Relaxed structures from a DFT study of these cases:
- interstitial O in Mo3Al (Pm-3n)
- a neutral Al vacancy in Mo3Al (Pm-3n)
- O trapped at a vacancy of Al in Mo3Al (Pm-3n)
- a neutral Mo vacancy in Mo3Al (Pm-3n)
- O trapped at a vacancy of Mo in Mo3Al (Pm-3n)
- O migration by the interstitial mechanism in Mo3Al (Pm-3n)

They can include metastable forms, forms that only their symmetry keeps from distorting, and reference structures, such as a clean host or a free molecule. Many lattices were held, and may come from another functional. Learned potentials proposed many of the starting structures, and made any amorphous part.

A supercell (32 Al, 96 Mo and 1 O atoms), relaxed in r2SCAN:
129
Lattice="9.9002 0 9.9002 0 9.9002 9.9002 -9.9002 -9.9002 0" pbc="T T T"
Al -7.563 -7.429 2.2
Mo -6.178 -4.884 2.448
Mo -3.705 -4.948 2.469
Al -2.477 -2.475 2.474
Mo -1.238 -0.007 2.471
Mo 1.237 -0.029 2.464
Mo -4.889 -7.424 3.68
Mo -4.946 -2.465 3.716
Mo -0.002 -2.485 3.714
Mo -0.067 2.473 3.724
O -6.869 -7.423 3.778
Mo -2.471 -3.707 4.948
Mo -2.473 -1.238 4.949
Mo -2.471 1.236 4.949
Mo -2.475 -6.187 4.951
Al -9.897 -4.944 4.952
Al -4.928 -4.928 4.955
Mo -7.429 -3.658 4.967
Mo 2.471 -1.293 4.966
Al 0.002 -0.009 4.951
Mo -7.422 -6.061 5.094
Mo 2.478 1.112 5.091
Mo -4.922 -7.426 6.229
Mo -4.952 -2.465 6.19
Mo -0.002 -2.484 6.19
Mo 0.003 2.475 6.189
Al -2.465 -7.425 7.424
Mo 1.235 -4.953 7.415
Mo -6.189 -4.938 7.435
Mo -3.708 -4.946 7.431
Mo -1.238 -4.948 7.423
Al -7.426 -2.467 7.431
Al -2.476 -2.474 7.425
Al 2.474 -2.484 7.43
Mo -6.186 0.003 7.417
Mo -3.711 0 7.419
Mo -1.239 -0.002 7.426
Mo 3.711 -0.012 7.435
Mo 6.192 -0.005 7.43
Al -2.471 2.474 7.419
Mo -1.239 4.951 7.426
Mo 1.226 -0.016 7.452
Al 2.479 2.475 7.451
Mo 1.226 4.966 7.455
Mo 0.003 -7.426 8.653
Mo -4.951 -2.47 8.665
Mo -0.001 -2.483 8.664
Mo 4.951 -2.481 8.664
Mo -4.943 2.475 8.651
Mo 0.001 2.474 8.67
Mo 4.959 2.474 8.674
Mo -0.001 7.431 8.665
Mo 2.482 -6.175 9.842
Mo -7.417 1.225 9.838
Mo -2.482 -6.186 9.895
Al -0.003 -4.953 9.894
Mo -2.477 -3.714 9.899
Mo 2.475 -3.707 9.895
Mo -7.426 -1.245 9.896
Mo -2.474 -1.239 9.899
Mo 2.475 -1.242 9.904
Mo 7.424 -1.238 9.9
Al -4.943 0 9.888
Al 0 -0.003 9.907
Al 4.951 -0.005 9.906
Mo -2.466 1.234 9.894
Mo 2.478 1.233 9.898
Mo 7.419 1.235 9.896
Mo -2.467 3.715 9.894
Mo 2.478 3.716 9.898
Al 0 4.952 9.908
Al 4.95 4.954 9.906
Mo -2.473 6.187 9.898
Mo 2.475 6.191 9.903
Mo -0.049 -7.425 11.127
Mo -4.95 -2.472 11.139
Mo -0.004 -2.473 11.139
Mo 4.949 -2.479 11.14
Mo -4.92 2.474 11.121
Mo 0.003 2.475 11.137
Mo 4.95 2.475 11.141
Mo -0.004 7.423 11.139
Mo -6.179 -0.067 12.347
Mo -1.237 -4.945 12.373
Mo 1.237 -4.923 12.363
Al -2.477 -2.476 12.374
Al 2.469 -2.452 12.374
Mo -3.705 -0.003 12.369
Mo -1.236 -0.004 12.374
Mo 1.238 0.007 12.374
Mo 3.715 0.005 12.374
Mo 6.192 -0.001 12.373
Al -2.445 2.474 12.367
Al 2.48 2.475 12.364
Al 7.403 2.475 12.371
Mo 1.238 4.943 12.374
Mo 3.714 4.945 12.374
Mo 6.192 4.949 12.374
Mo -1.236 4.954 12.374
Al 2.469 7.401 12.373
Mo -0.002 -2.467 13.614
Mo 0.012 2.474 13.611
Mo 4.951 2.473 13.612
Mo 4.953 7.414 13.616
Mo -2.473 -1.243 14.85
Al -0.001 0.004 14.847
Al 4.955 0.005 14.846
Mo 2.477 1.241 14.84
Mo 2.477 3.708 14.842
Al -0.001 4.944 14.846
Al 4.956 4.944 14.846
Mo 2.475 6.162 14.85
Mo 7.428 6.187 14.849
Mo 2.476 -1.213 14.851
Mo -2.474 1.237 14.851
Mo 7.429 3.713 14.851
Al 4.971 9.878 14.855
Mo -0.002 -2.467 16.091
Mo -0.002 2.475 16.079
Mo 4.954 2.475 16.083
Mo 4.948 7.415 16.09
Mo -1.238 -0.002 17.324
Mo 1.236 0.002 17.317
Al 2.477 2.475 17.293
Mo 3.715 4.947 17.316
Mo 6.19 4.949 17.32
Al 7.425 7.423 17.325
Al -0.001 0.002 19.795
Al 4.957 4.948 19.788

A supercell (32 Al, 96 Mo and 1 O atoms), relaxed in r2SCAN:
129
Lattice="9.9002 0 9.9002 0 9.9002 9.9002 -9.9002 -9.9002 0" pbc="T T T"
O -6.965 -6.308 1.755
Mo -3.661 -4.923 2.488
Al -2.463 -2.463 2.479
Mo 1.218 -0.078 2.463
Mo -1.242 -0.004 2.476
Al -7.554 -7.678 2.646
Mo -6.053 -4.739 2.562
Mo 0.005 -2.485 3.715
Mo -4.924 -2.425 3.744
Mo -0.03 2.465 3.718
Mo -4.911 -7.441 3.759
Al -9.882 -4.956 4.935
Mo -7.419 -6.186 5.01
Mo -2.467 -6.186 4.952
Al -4.927 -4.943 4.984
Mo -7.405 -3.708 4.95
Mo -2.46 -3.704 4.956
Mo -2.463 -1.232 4.96
Mo 2.478 -1.249 4.95
Al 0.007 -0.002 4.955
Mo -2.474 1.237 4.957
Mo 2.491 1.22 5.015
Mo -4.945 -7.433 6.207
Mo -4.945 -2.462 6.201
Mo 0 -2.474 6.188
Mo -0.001 2.472 6.194
Al -2.474 -7.431 7.422
Mo -3.709 -4.951 7.438
Mo -6.186 -4.948 7.433
Mo -1.244 -4.95 7.416
Mo 1.223 -4.945 7.396
Al -7.427 -2.48 7.422
Al -2.474 -2.474 7.431
Al 2.478 -2.482 7.419
Mo -6.186 -0.01 7.418
Mo -3.712 0.003 7.433
Mo -1.236 -0.001 7.431
Mo 1.236 -0.01 7.439
Mo 3.714 -0.007 7.435
Mo 6.189 -0.006 7.428
Al -2.478 2.474 7.43
Mo -1.234 4.947 7.422
Mo 1.239 4.95 7.427
Al 2.473 2.473 7.456
Mo -0.002 -7.433 8.642
Mo -4.948 -2.475 8.671
Mo 0.001 -2.478 8.658
Mo 4.953 -2.466 8.661
Mo -4.957 2.479 8.666
Mo -0.007 2.47 8.666
Mo 4.952 2.474 8.668
Mo -0.001 7.415 8.658
Mo 2.419 -6.226 9.745
Mo -7.455 1.202 9.838
Mo -2.48 -6.189 9.897
Al -0.011 -4.957 9.882
Mo -2.473 -3.716 9.903
Mo 2.474 -3.696 9.883
Mo -7.431 -1.253 9.895
Mo -2.479 -1.239 9.902
Mo 2.48 -1.237 9.896
Mo 7.425 -1.238 9.898
Al -4.957 0.011 9.903
Al -0.004 -0.005 9.905
Al 4.951 0.004 9.905
Mo -2.483 1.235 9.904
Mo 2.473 1.235 9.904
Mo 7.421 1.236 9.896
Mo -2.478 3.71 9.899
Mo 2.473 3.71 9.905
Al 0.001 4.943 9.896
Al 4.949 4.95 9.906
Mo -2.464 6.19 9.902
Mo 2.476 6.182 9.899
Mo -0.053 -7.459 11.122
Mo -4.946 -2.473 11.137
Mo 0.001 -2.486 11.134
Mo -0.005 2.469 11.136
Mo 4.95 2.476 11.139
Mo 0.003 7.413 11.137
Mo 4.962 -2.458 11.152
Mo -4.992 2.499 11.168
Mo 1.248 -4.965 12.343
Mo -1.224 -4.957 12.371
Al -2.47 -2.478 12.374
Al 2.462 -2.45 12.371
Mo -6.191 -0.034 12.381
Mo -3.714 0.006 12.369
Mo -1.24 -0.006 12.374
Mo 1.235 -0.007 12.373
Mo 3.718 0.002 12.377
Mo 6.194 0.012 12.377
Al -2.485 2.474 12.367
Al 2.474 2.466 12.367
Al 7.408 2.479 12.377
Mo -1.215 4.948 12.375
Mo 1.246 4.94 12.37
Mo 3.722 4.942 12.373
Mo 6.191 4.95 12.374
Al 2.484 7.392 12.373
Mo 0.006 -2.485 13.611
Mo -0.001 2.467 13.606
Mo 4.947 2.478 13.611
Mo 4.959 7.418 13.613
Mo -2.474 -1.242 14.846
Mo 2.482 -1.233 14.848
Al 0 -0.008 14.845
Mo -2.474 1.238 14.845
Mo 2.473 1.234 14.837
Mo 2.477 3.713 14.83
Al 0.005 4.945 14.84
Al 4.956 4.948 14.846
Mo 2.481 6.181 14.847
Mo 7.436 6.183 14.846
Al 4.955 0.019 14.856
Mo 7.43 3.71 14.852
Al 4.956 9.883 14.856
Mo 0 -2.486 16.084
Mo -0.007 2.471 16.073
Mo 4.958 2.479 16.088
Mo 4.954 7.418 16.085
Mo -1.24 -0.01 17.315
Mo 1.234 -0.009 17.315
Al 2.476 2.456 17.263
Mo 3.705 4.946 17.314
Mo 6.191 4.947 17.315
Al 7.426 7.419 17.323
Al 4.977 4.985 19.769
Al 9.886 9.882 19.787

A supercell (31 Al, 96 Mo and 1 O atoms), relaxed in r2SCAN:
128
Lattice="9.9002 0 9.9002 0 9.9002 9.9002 -9.9002 -9.9002 0" pbc="T T T"
Mo -1.222 0 2.434
Al -7.437 -7.429 2.454
Mo -6.19 -4.955 2.472
Mo -3.715 -4.947 2.472
Al -2.478 -2.47 2.481
Mo 1.224 0 2.501
Mo -4.963 -7.426 3.708
Mo -4.952 -2.476 3.712
Mo 0.002 -2.488 3.726
Mo -0.003 2.488 3.708
Mo -7.431 -6.188 4.944
Mo -2.482 -6.187 4.947
Al -4.953 -4.951 4.947
Mo -7.427 -3.715 4.944
Mo 2.467 -1.239 4.945
Al -0.015 0.004 4.934
Al 4.94 0.001 4.941
Mo 2.465 1.235 4.935
Al -0.004 -4.956 4.954
Mo -2.477 -3.713 4.951
Mo -2.481 -1.237 4.959
Mo -2.481 1.237 4.955
Mo -4.956 -7.426 6.183
Mo -4.943 -2.476 6.185
Mo -0.003 -2.471 6.192
Mo -0.008 2.48 6.186
Al -2.49 -7.42 7.423
Mo -6.186 -4.96 7.425
Mo -3.714 -4.954 7.423
Mo -1.237 -4.956 7.429
Mo 1.236 -4.952 7.429
Al -7.407 -2.492 7.395
Al -2.469 -2.479 7.43
Al 2.477 -2.477 7.423
Mo -6.188 -0.003 7.412
Mo -3.708 -0.001 7.425
Mo -1.237 0.002 7.425
Mo 1.233 0 7.423
Mo 3.709 0.001 7.429
Mo 6.174 -0.001 7.411
Al -2.48 2.479 7.428
Al 2.468 2.473 7.416
Mo -1.239 4.96 7.427
Mo 1.234 4.955 7.424
Mo -0.025 -7.414 8.666
Mo -4.943 -2.483 8.667
Mo 0.003 -2.478 8.666
Mo 4.954 -2.474 8.662
Mo -4.964 2.476 8.664
Mo -0.004 2.482 8.664
Mo 4.942 2.471 8.663
Mo 0.026 7.534 8.698
O -9.013 -0.339 9.448
Mo -2.488 -6.196 9.901
Mo 2.475 -6.189 9.892
Al -0.002 -4.974 9.908
Al 4.95 -4.946 9.9
Mo -2.465 -3.72 9.904
Mo 2.469 -3.712 9.9
Mo -7.324 -1.335 9.891
Mo -2.48 -1.239 9.902
Mo 2.476 -1.237 9.898
Mo 7.449 -1.222 9.906
Al -4.966 0.014 9.896
Al -0.008 0.006 9.903
Al 4.983 0.001 9.902
Mo -7.507 1.239 9.881
Mo -2.487 1.24 9.9
Mo 2.479 1.229 9.896
Mo 7.473 1.225 9.9
Mo -2.474 3.72 9.902
Mo 2.469 3.692 9.9
Al 4.959 4.942 9.9
Al -0.002 4.996 9.889
Mo 2.502 6.147 9.901
Mo -2.474 6.202 9.896
Mo -0.025 -7.458 11.127
Mo -4.926 -2.489 11.15
Mo 0.001 -2.476 11.137
Mo 4.955 -2.472 11.136
Mo -4.961 2.476 11.134
Mo -0.005 2.488 11.133
Mo 4.948 2.472 11.138
Mo -0.009 7.436 11.178
Mo -1.236 -4.953 12.377
Mo 1.234 -4.947 12.377
Al -2.466 -2.478 12.38
Al 2.477 -2.474 12.37
Mo -6.202 -0.01 12.368
Mo -3.715 -0.003 12.367
Mo -1.236 0.001 12.381
Mo 1.236 -0.001 12.375
Mo 3.715 -0.001 12.37
Mo 6.196 0 12.384
Al -2.481 2.476 12.373
Al 2.472 2.471 12.373
Al 7.421 2.471 12.378
Mo 1.237 4.948 12.377
Mo 3.715 4.944 12.376
Mo 6.187 4.943 12.381
Mo -1.235 4.959 12.368
Al 2.482 7.418 12.374
Mo 0.002 -2.472 13.614
Mo -0.004 2.471 13.61
Mo 4.951 2.475 13.616
Mo 4.953 7.423 13.618
Mo -2.478 -1.234 14.849
Mo 2.478 -1.233 14.846
Al 4.949 0.001 14.848
Mo -2.478 1.237 14.847
Mo 2.482 1.244 14.841
Al 0.007 -0.001 14.866
Mo 2.474 3.715 14.852
Mo 7.424 3.716 14.854
Al 4.949 4.95 14.853
Al 9.898 4.957 14.852
Mo 2.473 6.186 14.85
Mo 7.424 6.19 14.857
Mo 0.001 -2.474 16.101
Mo -0.008 2.475 16.088
Mo 4.943 2.478 16.088
Mo 4.952 7.426 16.089
Mo -1.276 0.023 17.298
Al 2.464 2.465 17.319
Mo 3.71 4.947 17.328
Mo 6.184 4.956 17.328
Al 7.441 7.431 17.333
Mo 1.195 0.005 17.364

A supercell (31 Al, 96 Mo and 1 O atoms), relaxed in r2SCAN:
128
Lattice="9.9002 0 9.9002 0 9.9002 9.9002 -9.9002 -9.9002 0" pbc="T T T"
O -0.001 -0.013 1.108
Al -7.423 -7.437 2.471
Mo -6.185 -4.966 2.471
Mo -3.716 -4.941 2.471
Al -2.479 -2.471 2.47
Mo -1.356 -0.004 2.571
Mo 1.355 -0.003 2.571
Mo -4.942 -7.43 3.713
Mo -4.96 -2.479 3.712
Mo -0.001 -2.463 3.7
Mo 0 2.457 3.701
Mo -7.421 -6.194 4.947
Mo -2.474 -6.186 4.943
Al -4.951 -4.954 4.948
Al 0 -4.943 4.944
Mo -7.428 -3.721 4.942
Mo -2.48 -3.713 4.947
Al -0.001 4.936 4.944
Mo -2.489 -1.243 4.967
Mo 2.486 -1.243 4.967
Al -0.001 -0.003 4.958
Mo -2.489 1.235 4.967
Mo 2.489 1.235 4.968
Mo -4.946 -7.428 6.187
Mo -4.956 -2.48 6.187
Mo 0 -2.479 6.189
Mo -0.001 2.473 6.188
Al -2.475 -7.432 7.414
Mo -6.19 -4.951 7.422
Mo -3.712 -4.957 7.423
Mo -1.237 -4.958 7.425
Mo 1.236 -4.96 7.425
Al -7.427 -2.476 7.413
Al -2.476 -2.483 7.43
Al 2.475 -2.483 7.431
Mo -6.189 -0.004 7.412
Mo -3.716 -0.003 7.431
Mo -1.24 -0.003 7.423
Mo 1.239 -0.003 7.422
Mo 3.715 -0.003 7.432
Mo 6.187 -0.004 7.411
Al -2.476 2.477 7.431
Al 2.474 2.477 7.43
Mo -1.237 4.952 7.425
Mo 1.236 4.951 7.425
Mo 0 -7.471 8.644
Mo -0.001 7.462 8.643
Mo -4.95 -2.479 8.663
Mo -0.001 -2.497 8.67
Mo 4.95 -2.479 8.665
Mo -4.95 2.471 8.664
Mo 0 2.49 8.67
Mo 4.949 2.471 8.664
Mo -2.486 -6.212 9.896
Mo 2.486 -6.212 9.895
Al 0 -5.028 9.912
Mo -2.466 -3.73 9.896
Mo 2.466 -3.731 9.896
Mo -7.392 -1.229 9.874
Mo -2.469 -1.246 9.9
Mo 2.466 -1.246 9.899
Mo 7.389 -1.229 9.874
Al -4.943 -0.003 9.897
Al -0.001 -0.004 9.893
Al 4.942 -0.003 9.897
Mo -7.394 1.22 9.873
Mo -2.468 1.239 9.901
Mo 2.468 1.239 9.9
Mo 7.392 1.221 9.874
Mo -2.466 3.723 9.895
Mo 2.464 3.723 9.896
Al -4.95 4.947 9.896
Al 4.949 4.947 9.897
Al -0.001 5.021 9.913
Mo -2.486 6.205 9.893
Mo 2.485 6.205 9.893
Mo -0.001 -7.663 11.065
Mo -4.939 -2.482 11.137
Mo -0.002 -2.497 11.13
Mo 4.935 -2.482 11.138
Mo -4.939 2.476 11.137
Mo -0.002 2.49 11.13
Mo 4.936 2.477 11.138
Mo 0 7.662 11.063
Mo -1.236 -4.983 12.367
Mo 1.234 -4.983 12.368
Al -2.47 -2.492 12.369
Al 2.467 -2.492 12.369
Mo -6.129 -0.004 12.397
Mo -3.683 -0.003 12.372
Mo -1.228 -0.004 12.375
Mo 1.227 -0.004 12.376
Mo 3.68 -0.004 12.371
Mo 6.128 -0.004 12.398
Al -2.47 2.484 12.37
Al 2.468 2.485 12.369
Al 7.422 2.463 12.372
Mo 6.184 4.933 12.372
Mo -1.236 4.976 12.367
Mo 1.234 4.975 12.368
Mo 3.715 4.96 12.371
Al 2.476 7.429 12.372
Mo -0.001 -2.486 13.605
Mo 0 2.479 13.605
Mo 4.94 2.471 13.613
Mo 4.959 7.421 13.613
Mo -2.469 -1.242 14.844
Mo 2.466 -1.242 14.845
Mo -2.468 1.235 14.845
Mo 2.468 1.235 14.843
Mo 2.472 3.714 14.843
Mo 7.421 3.706 14.848
Al 4.949 4.946 14.848
Mo 2.479 6.187 14.848
Mo 7.426 6.179 14.843
Al -0.001 -0.003 14.885
Al 4.938 -0.004 14.856
Al 4.961 9.896 14.856
Mo -0.001 -2.489 16.076
Mo -0.001 2.482 16.077
Mo 4.944 2.473 16.087
Mo 4.953 7.42 16.087
Al 2.474 2.468 17.314
Mo 3.711 4.944 17.322
Mo 6.188 4.949 17.323
Al 7.425 7.425 17.313
Mo -1.227 -0.003 17.366
Mo 1.226 -0.005 17.366

A supercell (32 Al, 95 Mo and 1 O atoms), relaxed in r2SCAN:
128
Lattice="9.9002 0 9.9002 0 9.9002 9.9002 -9.9002 -9.9002 0" pbc="T T T"
O -8.149 -8.872 1.888
Al -7.396 -7.345 2.549
Mo -3.714 -4.951 2.479
Mo -6.184 -4.925 2.476
Al -2.479 -2.468 2.473
Mo -1.159 -0.006 2.469
Mo -4.964 -7.417 3.717
Mo -4.942 -2.468 3.715
Mo -0.037 -2.505 3.712
Mo -0.057 2.527 3.762
Mo -7.427 -3.713 4.949
Al -4.931 0.001 4.942
Al 0.051 0.005 4.895
Mo -7.435 -6.188 4.97
Mo -2.477 -6.186 4.95
Al -0.003 -4.95 4.951
Al -4.955 -4.949 4.957
Mo -2.478 -3.713 4.951
Mo -2.451 -1.236 4.96
Mo 2.493 -1.226 4.987
Mo -2.454 1.234 4.958
Mo 2.515 1.238 5.068
Mo -4.948 -7.427 6.197
Mo -4.948 -2.472 6.188
Mo 0.001 -2.463 6.186
Mo 0 2.469 6.207
Al -2.473 -7.427 7.423
Mo -3.712 -4.953 7.428
Mo -1.237 -4.955 7.43
Mo -6.187 -4.946 7.433
Mo 1.236 -4.946 7.423
Al -7.429 -2.477 7.412
Al -2.472 -2.478 7.427
Al 2.474 -2.473 7.426
Mo -6.181 0.001 7.409
Mo -3.711 -0.002 7.427
Mo -1.232 0 7.415
Mo 1.234 -0.001 7.439
Mo 3.715 0 7.44
Mo 6.185 0 7.424
Al -2.479 2.475 7.426
Mo -1.24 4.95 7.427
Mo 1.235 4.95 7.432
Al 2.477 2.485 7.464
Mo 0 -7.441 8.67
Mo -4.95 -2.473 8.662
Mo -0.002 -2.481 8.665
Mo 4.949 -2.473 8.662
Mo -4.961 2.471 8.659
Mo -0.006 2.473 8.675
Mo 4.961 2.472 8.67
Mo -0.005 7.415 8.653
Mo -7.403 -1.284 9.842
Mo -2.465 -6.191 9.902
Mo 2.496 -6.184 9.881
Al 0.006 -4.974 9.908
Al 4.954 -4.945 9.898
Mo -2.475 -3.716 9.9
Mo 2.475 -3.709 9.9
Mo -2.496 -1.237 9.908
Mo 2.475 -1.241 9.907
Mo 7.428 -1.242 9.886
Al -4.97 0.005 9.911
Al -0.009 -0.007 9.903
Al 4.963 -0.002 9.911
Mo -7.419 1.248 9.864
Mo -2.488 1.234 9.906
Mo 2.477 1.233 9.914
Mo 7.441 1.229 9.889
Mo -2.482 3.709 9.902
Mo 2.476 3.709 9.91
Al -0.005 4.942 9.905
Al 4.953 4.949 9.904
Mo -2.48 6.183 9.9
Mo 2.469 6.177 9.899
Al -0.006 9.849 9.891
Mo -4.986 -2.467 11.14
Mo -0.01 -2.478 11.138
Mo 4.953 -2.469 11.139
Mo -4.957 2.487 11.147
Mo -0.007 2.466 11.144
Mo 4.965 2.468 11.141
Mo -0.034 7.399 11.133
Mo 0.022 -7.464 11.158
Mo -1.238 -4.954 12.368
Mo 1.241 -4.943 12.383
Al -2.503 -2.472 12.373
Al 2.472 -2.463 12.378
Mo -6.34 -0.02 12.35
Mo -3.782 0 12.375
Mo -1.258 -0.004 12.374
Mo 1.234 0.001 12.377
Mo 3.718 0 12.377
Mo 6.248 0 12.378
Al -2.486 2.465 12.379
Al 2.485 2.478 12.378
Al 7.442 2.459 12.365
Mo -1.24 4.942 12.377
Mo 1.233 4.941 12.376
Mo 6.184 4.947 12.375
Mo 3.703 4.968 12.373
Al 2.406 7.455 12.368
Mo -0.011 -2.473 13.607
Mo -0.001 2.472 13.614
Mo 4.968 2.469 13.613
Mo 4.912 7.433 13.607
Mo -2.493 -1.237 14.839
Al -4.961 0.002 14.829
Al -0.007 0 14.845
Mo -2.486 1.237 14.845
Mo 2.478 1.235 14.839
Mo 2.473 3.717 14.848
Mo 7.426 3.712 14.844
Al 4.944 4.954 14.846
Mo 2.467 6.193 14.841
Mo 7.419 6.189 14.844
Mo 2.476 -1.234 14.85
Al 9.897 4.962 14.858
Mo -0.007 -2.473 16.081
Mo -0.006 2.475 16.087
Mo 4.953 2.477 16.083
Mo 4.944 7.43 16.086
Mo -1.236 -0.004 17.319
Mo 1.241 0.001 17.318
Al 2.472 2.478 17.302
Mo 3.711 4.95 17.322
Mo 6.186 4.951 17.32
Al 7.42 7.423 17.319

A supercell (32 Al, 95 Mo and 1 O atoms), relaxed in r2SCAN:
128
Lattice="9.9002 0 9.9002 0 9.9002 9.9002 -9.9002 -9.9002 0" pbc="T T T"
Al 0.065 -0.004 0.098
Al -7.47 -7.407 2.5
Mo -6.2 -4.952 2.473
Mo -3.723 -4.958 2.471
Al -2.489 -2.469 2.476
Mo -1.173 -0.005 2.487
Mo -4.974 -7.431 3.705
Mo -4.949 -2.47 3.709
Mo -0.035 -2.515 3.695
Mo -0.033 2.514 3.696
Mo -7.435 -6.186 4.949
Mo -2.486 -6.194 4.946
Al -4.958 -4.955 4.945
Mo -7.429 -3.715 4.945
Mo -2.483 -3.72 4.946
Al -4.934 -0.002 4.941
Al 0.046 -0.001 4.887
Mo -2.457 -1.242 4.957
Mo 2.492 -1.243 4.964
Mo -2.456 1.237 4.957
Mo 2.493 1.239 4.964
Mo -4.957 -7.432 6.183
Mo -4.947 -2.481 6.181
Mo -0.004 -2.467 6.178
Mo -0.005 2.464 6.178
Al -2.476 -7.428 7.423
Mo -6.192 -4.963 7.42
Mo -3.718 -4.954 7.421
Mo -1.245 -4.952 7.418
Mo 1.232 -4.951 7.42
Al -7.424 -2.494 7.405
Al -2.475 -2.478 7.423
Al 2.469 -2.471 7.421
Mo -6.184 -0.003 7.418
Mo -3.712 -0.003 7.423
Mo -1.23 -0.002 7.403
Mo 1.233 -0.002 7.417
Mo 3.712 -0.001 7.424
Mo 6.186 -0.003 7.421
Al -2.474 2.473 7.423
Al 2.469 2.467 7.421
Mo -1.244 4.948 7.418
Mo 1.232 4.945 7.421
Mo 0.003 -7.437 8.671
Mo -4.953 -2.485 8.655
Mo -0.003 -2.472 8.655
Mo 4.949 -2.472 8.659
Mo -4.953 2.479 8.656
Mo -0.004 2.467 8.655
Mo 4.95 2.466 8.659
Mo 0.002 7.433 8.671
Mo -7.365 -1.274 9.827
Mo -7.364 1.271 9.822
Mo -2.478 -6.19 9.9
Mo 2.458 -6.171 9.904
Al -0.009 -4.928 9.89
Al 4.943 -4.947 9.898
Mo -2.486 -3.716 9.899
Mo 2.472 -3.704 9.895
Mo -2.489 -1.241 9.897
Mo 2.473 -1.235 9.897
Mo 7.445 -1.233 9.891
Al -4.939 -0.001 9.914
Al -0.012 -0.003 9.89
Al 4.966 -0.003 9.904
Mo -2.488 1.236 9.898
Mo 2.474 1.231 9.897
Mo 7.446 1.229 9.891
Mo -2.486 3.71 9.9
Mo 2.472 3.698 9.895
Al -0.01 4.923 9.89
Al 4.942 4.942 9.897
Mo -2.478 6.186 9.9
Mo 2.457 6.166 9.902
Mo -0.057 -7.342 11.134
Mo -4.972 -2.481 11.136
Mo -0.009 -2.463 11.136
Mo 4.951 -2.47 11.135
Mo -4.971 2.478 11.136
Mo -0.009 2.458 11.136
Mo 4.952 2.464 11.136
Mo -0.061 7.335 11.134
O -8.16 0.007 11.257
Mo -6.343 -0.009 12.335
Mo -1.247 -4.939 12.37
Mo 1.227 -4.923 12.379
Al -2.492 -2.469 12.373
Al 2.474 -2.468 12.374
Mo -3.758 -0.001 12.382
Mo -1.258 -0.002 12.372
Mo 1.233 -0.003 12.373
Mo 3.713 -0.003 12.372
Mo 6.243 -0.002 12.375
Al -2.492 2.465 12.374
Al 2.475 2.462 12.373
Al 7.414 2.463 12.377
Mo -1.248 4.934 12.371
Mo 1.227 4.917 12.376
Mo 3.701 4.947 12.371
Mo 6.178 4.952 12.372
Al 2.427 7.397 12.399
Mo -0.008 -2.467 13.613
Mo -0.007 2.461 13.613
Mo 4.953 2.465 13.61
Mo 4.925 7.427 13.606
Mo -2.489 -1.236 14.846
Mo 2.475 -1.236 14.849
Al -4.966 -0.002 14.828
Mo -2.488 1.232 14.846
Mo 2.476 1.231 14.848
Mo 2.47 3.711 14.845
Mo 7.416 3.715 14.846
Al -0.008 4.943 14.846
Al 4.942 4.949 14.847
Al 9.892 4.954 14.848
Mo 2.467 6.181 14.85
Mo 7.415 6.19 14.845
Al -0.008 -0.003 14.854
Mo -0.003 -2.474 16.091
Mo -0.002 2.471 16.091
Mo 4.954 2.476 16.081
Mo 4.944 7.428 16.085
Mo -1.234 -0.002 17.341
Mo 1.231 -0.003 17.339
Al 2.478 2.488 17.303
Mo 6.184 4.948 17.323
Mo 3.709 4.959 17.322
Al 7.424 7.422 17.323
